Relaxed structures: amorphous SiO2/HfO2 with an oxide layer of 50% B and 50% W

Each slab has the added oxide between SiO2 below and HfO2 above. Learned potentials melted, quenched and relaxed it. DFT then relaxed only its middle, for up to 12 steps.

A slab (B4Hf24O114Si24W4), relaxed in r2SCAN:
170
Lattice="10.5 0 0 0 10.5 0 0 0 30" pbc="T T F"
O 3.967 4.629 5.304
O 3.258 1.998 5.539
O 1.226 3.705 5.595
O 4.621 7.228 5.636
Si 2.859 3.557 5.899
O 6.643 5.344 5.966
Si 5.016 5.669 6.051
O 9.304 4.615 6.347
O 6.356 9.007 6.301
O 9.648 1.973 6.367
O 8.404 7.239 6.404
O 3.869 9.921 6.355
O 8.76 9.915 6.528
Si 10.417 3.417 6.577
Si 4.815 8.59 6.571
Si 8.084 5.656 6.731
Si 3.644 0.997 6.785
Si 7.81 8.662 6.933
Si 8.967 0.831 7.316
O 5.014 1.647 7.374
O 2.965 3.715 7.51
O 4.716 5.544 7.628
O 2.458 1.23 7.928
O 7.546 1.38 7.874
O 0.539 3.223 8.096
O 4.599 8.04 8.1
O 2.336 6.853 8.284
O 8.011 5.58 8.36
Si 6.07 1.26 8.521
Si 2.073 2.758 8.462
Si 3.93 6.607 8.526
O 9.85 0.458 8.61
O 7.625 8.585 8.566
O 5.637 10.237 8.89
O 10.43 6.488 9.084
O 0.984 8.976 9.175
Si 1.233 7.384 9.352
Si 9.036 5.857 9.612
Si 6.502 9.115 9.685
Si 0.287 10.313 9.749
O 5.94 2.19 9.814
O 2.545 3.222 9.917
O 4.206 5.995 9.997
O 1.49 0.795 10.244
O 9.335 4.41 10.313
O 5.737 7.893 10.383
O 8.44 6.834 10.804
O 1.725 7.127 10.859
O 3.964 0.064 11.107
O 6.719 9.969 11.091
O 9.974 10 11.137
Si 5.072 6.68 11.188
Si 5.958 2.634 11.368
Si 3.079 3.48 11.413
Si 2.508 0.644 11.517
O 4.695 3.644 11.529
O 7.435 3.175 11.666
Si 8.874 3.865 11.765
O 6.288 5.917 11.916
O 2.378 4.796 12.018
Si 5.384 10.421 11.961
Si 2.42 6.421 12.137
O 2.653 2.115 12.206
Si 7.803 6.391 12.257
O 3.941 6.955 12.3
O 5.734 1.426 12.424
O 10.01 2.911 12.447
Si 0.126 9.89 12.631
O 1.731 10.165 12.551
O 8.698 5.137 12.742
O 4.962 9.424 13.135
O 10.324 8.459 13.25
O 1.589 6.883 13.409
O 7.813 7.425 13.507
O 10.014 0.548 13.626
B 0.369 7.327 13.806
W 10.247 2.318 14.224
B 4.986 9.119 14.474
O 1.252 3.321 14.603
O 3.325 5.434 14.847
O 10.225 6.659 14.774
B 7.866 7.066 14.836
O 8.841 2.992 14.864
O 4.005 8.385 15.079
O 6.078 9.543 15.172
O 7.282 5.896 15.275
O 3.791 2.632 15.588
W 2.737 3.956 15.731
O 8.271 7.927 15.871
O 0.004 1.398 16.083
Hf 3.629 6.886 16.314
O 0.432 9.235 16.281
B 6.609 5.947 16.475
O 5.811 7.074 16.71
Hf 10.314 7.11 16.718
O 1.758 6.832 16.844
Hf 6.84 9.004 16.846
O 1.559 3.875 17.134
W 10.152 0.029 17.177
O 3.952 4.937 17.151
O 8.358 10.386 17.155
O 6.711 4.974 17.416
O 9.446 5.515 17.476
O 4.979 10.042 17.514
O 9.915 8.259 18.427
O 3.63 7.826 18.565
Hf 8.344 4.485 18.71
O 0.293 0.603 18.781
O 3.341 2.761 18.78
O 6.707 2.974 18.804
Hf 4.985 4.218 18.779
O 6.423 8.604 18.897
O 10.082 3.349 18.989
Hf 1.598 4.088 19.091
W 4.536 9.422 19.098
O 2.985 10.312 19.506
O 3.299 5.079 19.811
O 5.838 5.626 19.847
O 1.005 5.926 19.802
O 8.468 6.033 19.953
O 8.394 0.664 20.108
O 5.252 0.401 20.188
Hf 10.089 7.421 20.176
Hf 9.958 1.822 20.304
Hf 2.896 6.947 20.321
Hf 3.411 1.639 20.356
Hf 6.806 1.761 20.375
Hf 6.784 7.239 20.366
O 1.506 2.686 20.703
O 4.947 2.947 20.82
O 1.404 8.246 20.835
O 4.763 8.193 20.794
O 8.385 3.131 20.853
O 8.431 8.36 20.918
O 3.165 1.832 22.474
O 6.662 1.834 22.473
O 10.16 1.831 22.47
O 3.164 7.082 22.473
O 6.658 7.082 22.474
O 10.163 7.081 22.47
O 3.165 4.359 22.665
O 6.659 4.36 22.667
O 10.164 4.357 22.665
O 3.165 9.608 22.666
O 6.66 9.61 22.664
O 10.162 9.609 22.665
Hf 1.415 3.243 22.953
Hf 4.912 3.242 22.957
Hf 8.411 3.243 22.954
Hf 1.413 8.494 22.951
Hf 4.913 8.492 22.955
Hf 8.412 8.494 22.954
Hf 3.165 0.578 24.057
Hf 6.663 0.579 24.056
Hf 10.164 0.581 24.054
Hf 3.164 5.829 24.056
Hf 6.662 5.828 24.058
Hf 10.164 5.829 24.053
O 1.409 1.874 24.427
O 4.916 1.873 24.433
O 8.415 1.873 24.429
O 1.41 7.123 24.423
O 4.912 7.121 24.43
O 8.414 7.12 24.424
O 1.416 4.681 24.48
O 4.911 4.678 24.488
O 8.412 4.679 24.48
O 1.415 9.933 24.478
O 4.913 9.93 24.483
O 8.412 9.931 24.48

A slab (B4Hf24O114Si24W4), relaxed in r2SCAN:
170
Lattice="10.5 0 0 0 10.5 0 0 0 30" pbc="T T F"
O 2.502 4.258 5.224
O 5.231 5.897 5.446
O 10.445 3.09 5.642
Si 3.899 4.96 5.873
O 7.493 2.953 6.068
O 7.966 6.501 6.103
Si 1.437 3.488 6.237
O 4.702 3.563 6.201
Si 9.06 3.06 6.583
Si 6.396 6.218 6.59
O 0.376 6.528 6.616
O 3.147 6.063 6.846
O 2.119 2.193 6.901
Si 6.14 3.351 6.95
Si 9.309 6.097 6.986
O 9.16 4.525 7.227
O 5.918 7.503 7.446
O 6.425 4.864 7.527
Si 1.668 5.991 7.536
O 9.197 1.808 7.616
O 1.319 4.409 7.597
O 5.834 2.175 8.02
O 5.696 10.062 8.184
O 3.481 0.656 8.266
O 9.209 6.753 8.434
Si 2.323 1.757 8.454
Si 6.169 8.598 8.605
Si 5.029 0.92 8.684
O 7.749 8.847 8.797
O 0.892 1.212 8.975
O 1.892 6.64 9.016
Si 9.854 1.72 9.099
O 3.079 2.905 9.406
Si 8.428 7.545 9.549
O 9.461 3.118 9.821
O 9.141 0.512 9.982
O 5.409 8.492 10.009
O 5.061 1.437 10.238
O 5.496 4.152 10.167
O 7.327 6.432 10.163
O 0.264 5.276 10.332
Si 4.399 2.923 10.421
Si 1.587 6.156 10.549
O 9.438 8.311 10.543
Si 6.167 5.457 10.895
Si 10.145 3.967 11.009
Si 9.362 9.854 11.104
O 2.628 5.195 11.346
O 4.923 6.413 11.268
O 1.382 7.429 11.527
Si 5.018 8.012 11.476
O 0.656 2.906 11.671
O 3.625 8.663 11.931
O 0.225 10.246 11.86
O 3.917 3.071 11.954
O 9.282 4.588 12.212
O 6.807 5.008 12.318
O 8.225 9.71 12.273
Si 3.179 4.337 12.62
O 6.087 8.317 12.634
Si 2.346 8.027 12.686
Si 8.197 5.455 12.993
O 8.379 7.067 12.977
Si 0.989 2.657 13.243
Si 7.598 8.506 13.159
O 1.767 1.241 13.347
Si 0.82 10.429 13.351
O 1.962 3.888 13.614
O 4.21 5.037 13.675
O 2.802 6.881 13.694
O 1.643 9.096 13.652
O 10.104 2.539 14.083
B 3.648 6.064 14.365
O 10.182 0.183 14.485
O 8.336 5.011 14.577
O 7.559 8.86 14.731
B 9.744 1.443 14.846
O 6.18 1.439 15.119
O 3.809 6.243 15.705
O 8.876 1.588 15.88
O 1.056 6.641 15.991
B 7.565 8.28 15.971
O 1.146 2.401 16.23
O 8.625 7.288 16.159
O 3.883 2.117 16.277
W 8.511 5.498 16.335
W 5.65 1.436 16.736
B 8.663 0.709 16.915
O 6.936 5.089 16.968
W 2.419 6.405 16.969
O 6.752 8.488 16.965
O 9.903 4.684 17.075
W 2.439 2.427 17.336
O 2.784 4.466 17.339
O 7.359 0.518 17.355
O 9.663 0.058 17.542
O 4.871 10.41 17.473
O 2.869 7.986 17.624
O 6.192 2.833 17.764
O 2.302 0.79 18.122
O 1.498 5.981 18.816
Hf 6.615 9.473 18.776
O 8.42 5.727 18.885
O 3.945 2.735 18.954
O 1.309 3.22 19.012
O 8.427 8.361 19.022
O 8.562 3.217 19.07
Hf 6.774 4.438 19.058
O 4.901 5.364 19.134
O 4.968 8.23 19.06
Hf 3.381 9.649 19.125
Hf 10.133 4.583 19.257
O 1.301 8.956 19.311
Hf 9.895 9.721 19.329
Hf 3.1 4.585 19.462
O 5.251 0.154 19.89
O 7.971 0.222 19.881
O 10.312 0.839 20.473
Hf 4.67 1.848 20.581
Hf 1.424 1.952 20.648
Hf 8.482 1.952 20.593
Hf 4.987 6.999 20.612
Hf 8.355 7.087 20.583
Hf 1.408 7.338 20.571
O 2.925 0.677 20.652
O 6.731 5.79 20.737
O 10.229 6.016 20.663
O 6.539 2.945 20.774
O 3.077 6.052 20.849
O 6.66 8.366 21.023
O 3.211 8.527 20.972
O 3.044 3.321 21.142
O 10.17 3.328 21.052
O 10.048 8.492 21.099
O 1.366 2.099 22.709
O 4.863 2.099 22.709
O 8.366 2.102 22.708
O 1.367 7.349 22.711
O 4.865 7.349 22.712
O 8.368 7.351 22.711
O 1.372 4.626 22.906
O 4.87 4.626 22.905
O 8.371 4.628 22.903
O 1.37 9.875 22.905
O 4.869 9.875 22.905
O 8.37 9.876 22.902
Hf 3.12 3.511 23.195
Hf 6.62 3.512 23.193
Hf 10.12 3.513 23.193
Hf 3.119 8.761 23.197
Hf 6.619 8.763 23.194
Hf 10.119 8.762 23.195
Hf 1.37 0.848 24.293
Hf 4.87 0.848 24.294
Hf 8.371 0.849 24.292
Hf 1.372 6.098 24.296
Hf 4.872 6.096 24.296
Hf 8.372 6.097 24.295
O 3.116 2.141 24.668
O 6.617 2.142 24.664
O 10.117 2.142 24.665
O 3.123 4.949 24.72
O 6.623 4.951 24.719
O 10.121 4.951 24.719
O 3.117 7.391 24.671
O 6.618 7.392 24.667
O 10.12 7.392 24.669
O 3.121 10.2 24.719
O 6.622 10.201 24.718
O 10.12 10.2 24.719

A slab (B4Hf24O114Si24W4), relaxed in r2SCAN:
170
Lattice="10.5 0 0 0 10.5 0 0 0 30" pbc="T T F"
O 4.016 4.548 5.361
O 9.2 5.596 5.433
O 5.059 8.904 5.442
O 1.372 5.433 5.481
O 3.246 7.139 5.541
O 6.581 5.103 5.567
O 7.426 7.683 5.606
O 5.934 2.507 5.725
O 7.062 10.428 5.679
O 8.515 2.015 5.828
O 2.529 9.743 5.819
Si 2.9 5.617 5.949
O 0.161 3.307 6.001
Si 5.436 4.038 6.033
Si 7.759 6.128 6.016
O 0.315 0.647 6.131
Si 3.629 8.592 6.113
Si 6.535 8.962 6.108
Si 0.003 4.905 6.154
Si 7.073 1.446 6.259
Si 9.963 1.967 6.531
Si 1.467 10.311 6.904
O 5.168 4.098 7.648
O 2.956 5.472 7.574
O 7.894 6.068 7.627
O 0.84 8.974 7.623
O 3.792 8.636 7.749
O 6.391 8.9 7.747
O 10.377 5.223 7.753
O 7.075 1.338 7.877
O 2.117 0.875 7.978
O 5.305 6.587 8.107
O 9.82 1.981 8.151
Si 4.356 5.309 8.372
O 4.625 1.343 8.457
Si 5.158 8.145 8.49
Si 9.157 5.873 8.606
Si 10.46 8.815 9.044
Si 3.142 1.29 9.105
Si 6.088 1.716 9.083
O 9.696 7.37 9.099
O 9.417 10.101 9.168
Si 9.73 1.179 9.545
O 2.76 2.793 9.516
O 6.568 3.212 9.542
O 8.768 4.811 9.733
O 4.1 4.97 9.942
O 5.134 8.462 10.055
Si 7.947 3.559 10.327
O 0.951 9.024 10.347
O 2.986 0.246 10.371
O 8.731 2.128 10.41
O 6.123 0.887 10.499
O 0.55 1.109 10.486
Si 3.417 3.686 10.684
Si 1.501 10.404 11.035
O 4.488 2.729 11.476
O 2.227 4.087 11.684
O 7.587 4.094 11.795
Si 5.444 1.471 11.882
W 4.788 8.888 11.854
O 3.305 8.169 12.277
O 4.74 0.159 12.524
O 1.571 10.468 12.652
O 5.971 8.055 12.754
O 6.543 1.98 12.941
Si 7.215 3.426 13.2
Si 2.133 3.824 13.28
O 2.472 2.27 13.637
O 0.625 4.116 13.825
O 3.243 4.859 13.829
Si 1.515 0.969 13.959
O 10.494 1.579 14.02
O 6.146 4.351 13.958
O 8.541 3.309 14.08
Si 10.071 3.061 14.473
B 6.118 5.526 14.647
B 3.819 5.103 15.031
O 7.3 6.167 14.975
O 4.922 5.949 15.113
O 1.829 0.351 15.403
O 9.5 7.62 15.739
O 10.044 3.255 16.096
O 3.31 4.562 16.158
B 10.033 8.836 16.227
O 9.248 9.921 16.154
O 6.7 0.575 16.647
W 8.233 6.546 16.561
B 8.908 3.465 16.824
O 8.365 4.724 16.939
O 0.699 8.855 16.936
O 3.922 0.433 17.144
Hf 1.869 0.072 17.419
O 1.071 6.274 17.438
O 6.879 7.28 17.353
O 8.234 2.458 17.458
Hf 8.643 0.383 17.751
Hf 2.713 5.445 17.788
W 5.534 0.24 17.95
O 0.198 1.159 17.988
O 4.026 6.985 17.987
O 9.138 6.929 18.24
O 7.118 9.659 18.548
Hf 0.6 7.606 18.865
O 5.828 1.614 19.044
O 2.086 9.122 19.02
O 4.711 9.34 18.952
O 2.18 3.996 19.13
O 9.562 9.246 19.145
O 6.135 4.376 19.204
O 2.397 1.157 19.294
Hf 7.464 2.923 19.431
O 9.49 3.668 19.394
Hf 0.787 2.459 19.549
Hf 7.787 7.94 19.503
O 2.368 6.656 19.707
W 4.088 7.745 19.682
O 8.484 1.133 19.799
O 5.868 7.281 19.874
O 0.036 6.492 20.434
O 7.839 6.211 20.724
Hf 2.181 10.255 20.806
Hf 9.453 5.002 20.924
Hf 5.973 5.316 20.902
Hf 9.431 10.263 20.945
O 0.541 1.127 21.02
Hf 2.588 4.951 20.965
O 4.175 6.332 21.105
O 3.708 8.905 21.201
O 7.59 3.697 21.322
O 0.773 3.836 21.336
O 7.924 8.936 21.271
O 0.643 9.073 21.328
O 4.164 3.848 21.354
O 2.406 4.942 23.003
O 5.908 4.943 23.002
O 9.406 4.942 23.001
O 2.405 10.194 23.014
O 5.907 10.193 23.012
O 9.404 10.194 23.017
O 2.406 2.413 23.201
O 5.903 2.414 23.203
O 9.404 2.415 23.203
O 2.406 7.668 23.207
O 5.904 7.667 23.206
O 9.406 7.667 23.207
Hf 0.656 3.528 23.484
Hf 4.155 3.527 23.486
Hf 7.654 3.529 23.484
Hf 0.656 8.781 23.499
Hf 4.156 8.78 23.497
Hf 7.655 8.781 23.498
Hf 2.405 0.944 24.596
Hf 5.905 0.942 24.596
Hf 9.404 0.946 24.598
Hf 2.405 6.189 24.589
Hf 5.904 6.19 24.589
Hf 9.405 6.188 24.589
O 0.655 2.09 25.013
O 4.153 2.088 25.017
O 7.653 2.09 25.015
O 0.655 4.893 24.959
O 4.156 4.893 24.959
O 7.658 4.894 24.959
O 0.655 7.334 25.018
O 4.154 7.334 25.019
O 7.653 7.334 25.017
O 0.656 10.148 24.974
O 4.159 10.146 24.971
O 7.653 10.147 24.973

A slab (B4Hf24O114Si24W4), relaxed in r2SCAN:
170
Lattice="10.5 0 0 0 10.5 0 0 0 30" pbc="T T F"
O 6.726 3.791 5.3
O 4.233 2.712 5.37
O 1.91 1.123 5.76
O 9.252 4.657 5.796
Si 5.255 3.833 5.985
O 4.84 5.424 5.964
O 0.233 6.815 6.113
O 0.331 9.541 6.135
Si 3.357 1.663 6.286
Si 7.985 3.82 6.328
O 4.16 0.255 6.514
O 8.288 2.269 6.647
O 8.543 8.26 6.589
Si 10.164 8.204 6.748
Si 10.364 5.351 6.752
Si 1.011 0.326 6.861
O 1.026 4.237 6.895
O 6.202 9.382 6.988
O 4.175 7.852 7.12
Si 4.406 6.244 7.33
Si 4.647 9.438 7.367
O 10.489 1.35 7.566
O 2.946 2.609 7.567
O 5.408 3.419 7.582
Si 7.622 9.087 7.642
O 7.623 4.59 7.718
O 3.037 5.492 7.721
Si 8.918 1.454 7.885
Si 2.288 4.052 7.896
O 8.337 10.475 7.979
O 1.908 10.267 8.085
O 9.9 5.67 8.284
O 10.433 8.205 8.363
O 5.475 5.844 8.538
Si 6.268 4.406 8.571
O 4.267 9.809 8.908
O 7.386 8.302 9.027
O 8.599 2.178 9.282
Si 10.288 6.881 9.29
O 2.053 4.135 9.534
Si 2.77 10.155 9.459
O 1.232 6.604 9.915
O 6.465 3.624 9.973
O 2.664 1.005 10.346
O 9.148 7.081 10.432
Si 7.651 2.607 10.483
Si 2.235 5.467 10.472
O 3.779 6.008 10.531
Si 7.698 7.825 10.527
O 2.438 8.964 10.528
O 6.572 6.726 11.005
O 7.105 1.266 11.221
O 7.817 9.176 11.44
O 8.578 3.536 11.453
Si 5.001 6.557 11.504
O 4.671 8.113 11.813
Si 2.821 1.171 11.971
O 1.712 5.289 12.016
Si 3.199 8.769 11.972
Si 7.811 0.133 12.172
O 3.886 2.37 12.201
O 9.285 0.726 12.521
O 3.399 10.257 12.573
O 1.359 1.342 12.683
B 8.093 3.859 12.652
O 4.935 5.479 12.724
O 2.443 7.684 12.892
O 6.866 3.378 13.126
Si 1.411 6.47 13.105
O 10.432 7.151 13.107
Hf 4.771 3.648 13.409
Si 0.132 0.603 13.46
B 10.052 8.387 13.542
O 0.373 9.472 13.49
O 8.739 4.558 13.634
O 7.019 10.483 13.597
O 8.753 8.505 14.017
O 1.575 5.735 14.539
O 3.328 3.142 14.674
O 10.446 1.192 14.95
W 7.407 9.278 15.047
W 7.587 3.993 15.081
O 6.233 8.063 15.093
O 5.803 3.788 15.294
B 0.655 5.462 15.492
O 2.588 9.422 15.569
O 8.399 2.612 15.745
O 0.453 4.208 16.025
O 10.361 6.44 16.078
Si 3.376 2.666 16.185
O 8.039 5.288 16.183
O 6.499 0.198 16.251
O 4.416 1.369 16.451
O 2.067 1.658 16.512
O 8.42 9.17 16.561
Hf 10.485 2.302 16.67
B 5.695 1.09 16.916
W 2.608 10.31 17.005
O 3.492 3.871 17.197
W 9.602 5.506 17.588
O 9.263 1.285 17.888
O 1.179 9.758 17.924
O 9.423 3.751 17.987
O 3.962 9.619 17.962
O 6.233 1.566 18.076
Hf 7.834 10.43 18.073
O 0.56 5.902 18.588
O 8.341 6.152 18.591
O 0.916 2.324 18.709
O 5.541 5.635 18.781
Hf 4.082 4.328 19.029
O 6.408 9.33 19.088
O 9.173 9.385 19.359
O 3.946 2.363 19.5
Hf 9.373 2.425 19.765
O 2.432 7.974 19.899
O 7.661 3.611 19.994
Hf 4.224 9.263 19.986
Hf 0.723 9.441 20.023
O 7.801 0.986 20.113
O 2.485 0.146 20.201
Hf 6.078 2.125 20.189
O 2.51 4.55 20.153
Hf 6.864 5.533 20.203
Hf 1.984 2.156 20.315
Hf 1.465 6.275 20.337
Hf 7.599 9.021 20.634
O 0.033 0.787 20.73
O 5.156 0.412 20.822
O 10.456 3.777 20.784
O 5.321 4.047 20.77
O 7.826 7.183 20.8
O 0.045 7.62 20.803
O 5.087 7.708 20.811
O 1.206 2.292 22.391
O 6.456 2.295 22.39
O 1.204 5.782 22.392
O 6.455 5.785 22.392
O 1.202 9.283 22.388
O 6.452 9.288 22.387
O 3.929 2.285 22.591
O 9.177 2.286 22.585
O 3.926 5.783 22.592
O 9.177 5.785 22.588
O 3.924 9.281 22.585
O 9.175 9.287 22.579
Hf 5.038 0.533 22.872
Hf 10.29 0.536 22.871
Hf 5.043 4.035 22.879
Hf 10.293 4.036 22.875
Hf 5.038 7.533 22.875
Hf 10.289 7.535 22.871
Hf 2.454 2.282 23.978
Hf 7.704 2.284 23.975
Hf 2.453 5.78 23.98
Hf 7.704 5.785 23.977
Hf 2.452 9.279 23.976
Hf 7.703 9.285 23.971
O 1.156 0.536 24.345
O 6.407 0.539 24.344
O 1.156 7.532 24.347
O 6.408 7.54 24.346
O 3.597 0.527 24.398
O 8.849 0.533 24.396
O 1.159 4.035 24.353
O 3.602 4.031 24.404
O 6.41 4.038 24.354
O 8.852 4.034 24.398
O 3.597 7.532 24.402
O 8.849 7.538 24.397

A slab (B4Hf24O114Si24W4), relaxed in r2SCAN:
170
Lattice="10.5 0 0 0 10.5 0 0 0 30" pbc="T T F"
O 2.177 1.953 5.105
O 4.917 3.121 5.367
O 10.025 1.533 5.523
O 7.594 2.522 5.619
O 1.139 9.95 5.625
O 7.888 10.375 5.752
Si 1.027 1.058 5.883
Si 3.613 2.255 5.878
O 4.228 0.771 6.052
O 7.317 7.693 6.149
Si 8.544 1.323 6.168
Si 6.32 3.353 6.204
O 6.665 4.953 6.211
O 0.892 7.412 6.364
O 9.104 5.886 6.485
O 3.289 8.769 6.503
O 0.946 4.78 6.706
Si 1.653 8.799 6.672
Si 7.544 6.204 6.792
Si 7.343 9.203 6.752
Si 0.102 6.146 7.013
Si 4.272 9.977 7.021
O 5.803 9.532 7.144
O 3.107 3.1 7.178
O 1.308 1.248 7.489
O 6.145 2.661 7.682
Si 2.081 4.221 7.713
O 8.712 1.345 7.812
O 8.376 9.32 8.032
O 3.034 5.487 8.069
O 1.35 9.315 8.214
O 3.615 0.023 8.406
O 7.179 6.339 8.37
Si 2.012 0.276 8.6
O 10.498 6.438 8.593
Si 8.544 0.18 8.936
O 1.26 3.704 9
O 5.266 4.47 9.131
Si 5.778 2.963 9.245
Si 3.975 5.383 9.395
O 4.711 6.803 9.605
O 9.962 0.055 9.698
Si 6.36 6.729 9.739
O 4.548 2.127 9.897
O 7.375 0.216 10.048
O 2.148 0.93 10.089
O 6.735 8.255 10.114
O 7.076 2.853 10.222
Si 10.401 6.727 10.208
Si 1.492 4.237 10.501
O 3.097 4.606 10.539
O 0.449 8.229 10.635
O 8.957 6.42 10.845
Si 3.496 1.414 10.894
O 0.88 5.658 10.906
O 6.661 5.83 11.026
Si 7.341 9.392 11.023
Si 10.242 9.638 11.02
O 0.731 3.098 11.377
O 4.312 0.229 11.644
O 8.819 9.163 11.617
Si 7.518 2.713 11.79
O 0.428 0.238 12.008
O 8.951 1.929 11.996
Si 7.974 5.772 12.058
Si 0.06 1.836 12.199
O 3.02 2.262 12.205
O 7.745 4.161 12.428
O 6.502 9.673 12.351
O 6.346 1.823 12.555
Si 5.545 0.415 12.662
O 4.919 6.354 13.112
O 3.506 4.5 13.209
O 9.282 5.878 13.245
O 7.215 6.848 13.296
B 5.91 7.152 13.603
O 0.757 2.146 13.656
W 2.399 3.075 13.845
B 4.038 5.598 13.796
O 5.098 0.041 14.219
O 5.616 8.179 14.438
O 1.587 4.315 14.849
W 8.914 6.702 14.847
B 5.646 9.415 14.929
O 3.4 2.287 15.047
O 3.718 5.898 15.117
O 8.374 8.41 15.279
O 0.093 6.702 15.433
O 2.341 10.491 15.603
O 8.159 5.672 16.016
B 4.434 5.422 16.249
O 5.93 9.77 16.207
Hf 4.216 0.742 16.271
O 5.863 2.184 16.26
O 5.732 5.49 16.403
Hf 1.63 5.685 16.401
O 2.112 7.786 16.404
O 10.324 9.681 16.69
W 1.618 9.396 16.881
O 3.49 4.915 17.135
Hf 8.088 9.332 17.096
O 0.438 4.464 17.267
O 3.33 10.019 17.719
O 7.327 0.73 17.935
O 7.668 3.559 17.869
O 7.483 7.71 17.916
O 4.288 1.73 18.019
W 6.308 2.404 17.98
Hf 6.979 5.665 18.08
O 1.816 6.23 18.655
O 5.504 4.018 18.767
O 5.197 6.553 18.789
O 1.294 9.122 18.754
O 9.027 5.87 18.883
O 8.98 9.455 19.029
Hf 0.298 4.816 19.179
Hf 3.724 4.868 19.204
O 5.596 9.648 19.354
Hf 3.945 0.32 19.593
O 2.058 3.752 19.63
O 1.937 1.073 19.841
O 5.851 1.676 19.849
Hf 0.147 0.039 19.956
Hf 7.35 0.097 19.968
O 9.048 1.371 20.056
Hf 8.852 7.502 20.235
Hf 1.878 7.688 20.282
Hf 5.44 7.8 20.323
O 3.522 8.872 20.437
O 7.138 6.224 20.504
O 0.242 6.288 20.634
O 3.582 6.277 20.64
O 7.314 8.736 20.846
O 0.168 8.81 20.921
O 0.071 3.663 21.133
O 3.909 3.687 21.219
Hf 2.008 2.539 21.398
O 7.272 3.57 21.469
O 3.834 1.144 21.591
O 0.307 1.145 21.741
O 7.22 1.065 21.769
Hf 8.974 2.543 21.895
Hf 5.537 2.614 21.92
O 1.965 7.03 22.314
O 5.467 7.03 22.308
O 8.979 7.026 22.313
Hf 0.237 5.493 22.512
Hf 3.737 5.496 22.511
Hf 7.242 5.494 22.511
O 1.986 4.507 23.009
O 5.487 4.51 23.008
O 8.986 4.503 23.018
O 1.97 9.601 22.991
O 5.475 9.602 22.979
O 8.97 9.597 22.994
Hf 0.216 0.199 23.538
Hf 3.717 0.202 23.528
Hf 7.218 0.201 23.539
O 1.976 1.537 23.693
O 5.474 1.537 23.695
O 8.977 1.533 23.711
Hf 1.973 7.933 24.119
Hf 5.474 7.938 24.114
Hf 8.976 7.929 24.121
O 7.227 6.684 24.249
O 0.227 6.678 24.258
O 3.726 6.682 24.252
O 0.222 9.119 24.839
O 3.729 9.124 24.831
O 7.216 9.122 24.84
